Relaxed structures from a DFT study of Mo(CO)6 adsorbed on α-cristobalite SiO2(101) with 2.4 OSiMe3 and 2.4 OH per nm²

They can include metastable forms and reference structures, such as a clean host or a free molecule. Learned potentials proposed many of the starting structures, and made any amorphous part.

A slab (C12H48O64Si36), relaxed in r2SCAN+rVV10 with the first 40 atoms held:
160
Lattice="12.8567 0 0 -2.0524 12.6918 0 0 0 29" pbc="T T F"
H 7.08 2.814 5
H 3.353 5.987 5
H -0.375 9.16 5
H 8.755 12.333 5
H 1.73 0.184 5.474
H 10.859 3.357 5.474
H 7.132 6.53 5.474
H 3.405 9.703 5.474
O 5.86 1.102 6.332
O 2.133 4.275 6.332
O 11.262 7.448 6.332
O 7.535 10.621 6.332
Si 6.589 2.542 6.355
Si 2.862 5.715 6.355
Si -0.866 8.888 6.355
Si 8.264 12.061 6.355
Si 2.254 0.294 6.843
O 9.267 0.518 6.773
Si 11.383 3.467 6.843
O 5.539 3.691 6.773
Si 7.656 6.64 6.843
O 1.812 6.864 6.773
Si 3.929 9.813 6.843
O 10.941 10.037 6.773
O 0 2.816 6.898
O 9.129 5.989 6.898
O 5.402 9.162 6.898
O 1.675 12.335 6.898
Si 5.232 0.017 7.345
O 2.383 1.84 7.29
Si 1.505 3.19 7.345
O 11.512 5.013 7.29
Si 10.634 6.363 7.345
O 7.785 8.186 7.29
Si 6.907 9.536 7.345
O 4.058 11.358 7.29
O 7.806 2.577 7.414
O 4.078 5.75 7.414
O 0.351 8.923 7.414
O 9.48 12.096 7.414
Si 9.104 1.722 7.835
Si 5.377 4.892 7.846
Si 1.649 8.069 7.839
O 10.411 2.671 7.866
O 6.681 5.845 7.866
O 2.957 9.016 7.865
Si 10.778 11.235 7.854
O -0.774 12.19 7.865
O 5.281 0.635 8.836
O 10.677 7.001 8.828
O 6.936 10.151 8.846
O 1.52 3.801 8.851
O 8.883 1.123 9.31
O 5.181 4.295 9.333
O 1.431 7.485 9.323
O 10.587 10.639 9.344
O 9.62 5.063 10.218
O 2.128 11.401 10.233
Si 4.845 0.182 10.321
O 0.496 1.883 10.303
Si 10.256 6.547 10.317
O 5.887 8.219 10.259
Si 6.515 9.706 10.341
Si 1.129 3.368 10.36
O 11.1 0.578 10.65
O 7.38 3.768 10.722
O 3.64 6.936 10.664
Si 9.602 1.16 10.751
Si 5.868 4.321 10.796
Si 2.142 7.524 10.77
O -0.105 10.097 10.782
Si -1.616 10.666 10.826
O 3.737 1.207 10.89
O 9.144 7.558 10.904
O 5.404 10.713 10.948
O 0.029 4.371 10.998
O 6.119 0.227 11.308
Si 12.555 0.88 11.294
O 9.686 2.668 11.335
O 2.426 3.427 11.32
Si 8.878 4.065 11.257
O 11.544 6.596 11.283
Si 5.109 7.223 11.272
O 7.782 9.754 11.337
Si 1.394 10.421 11.299
O 5.914 5.829 11.39
O 2.212 9.026 11.373
O -1.551 12.178 11.406
O 8.733 0.235 11.735
Si 3.648 2.507 11.847
O 5.011 3.374 11.777
O 1.29 6.588 11.758
O 10.354 9.742 11.807
Si 5.323 12.058 11.849
Si -0.077 5.735 11.867
Si 9.007 8.849 11.876
O 12.452 1.483 12.796
O 8.909 4.676 12.758
O 5.05 7.83 12.776
O 1.432 11.06 12.789
H 12.075 2.36 12.91
H 8.459 5.51 12.919
H 4.669 8.705 12.9
H 1.078 11.947 12.917
O 3.402 2 13.353
O -0.301 5.417 13.428
O 8.734 8.338 13.367
H 0.02 8.503 13.422
O 5.146 11.694 13.404
H 7.687 2.137 13.624
H 11.19 8.22 13.848
H 5.998 1.742 13.947
H 3.885 4.979 14.131
C -0.645 8.155 14.217
H 9.908 0.327 14.274
H 6.404 9.877 14.339
C 7.007 1.694 14.357
H 0.947 3.638 14.399
H 6.884 6.047 14.42
H 2.276 6.833 14.511
H 5.264 4.013 14.654
Si -0.154 6.441 14.744
Si 5.463 12.635 14.751
Si 3.203 2.694 14.856
C 4.222 4.255 14.877
Si 8.104 8.14 14.887
H -0.541 8.861 15.046
H 0.864 2.002 15.053
C 1.387 2.958 15.13
H 8.492 5.648 15.064
C 7.66 6.348 15.132
H 5.675 8.492 15.145
C 6.553 9.139 15.126
C 7.289 12.641 15.128
H 7.045 2.326 15.249
C 1.61 6.535 15.324
H 7.682 11.657 15.385
H 1.977 5.598 15.738
H 10.576 5.664 15.748
H 3.414 11.799 15.83
H 4.194 4.75 15.851
H 9.676 9.74 15.922
H 3.355 0.512 16.007
H 9.539 0.617 15.972
H 4.888 1.38 16.128
C 3.807 1.498 16.142
H 1.203 3.365 16.128
C 11.62 5.701 16.062
H 7.221 6.237 16.128
H 1.686 7.298 16.105
H 10.268 8.092 16.133
C 9.371 8.71 16.125
H 6.604 9.67 16.078
C 4.46 11.889 16.127
H 11.938 4.676 16.267
H 4.82 10.89 16.372
H 11.674 6.263 16.998
H 4.502 12.495 17.035
H 3.522 1.854 17.135
H 8.936 8.684 17.128
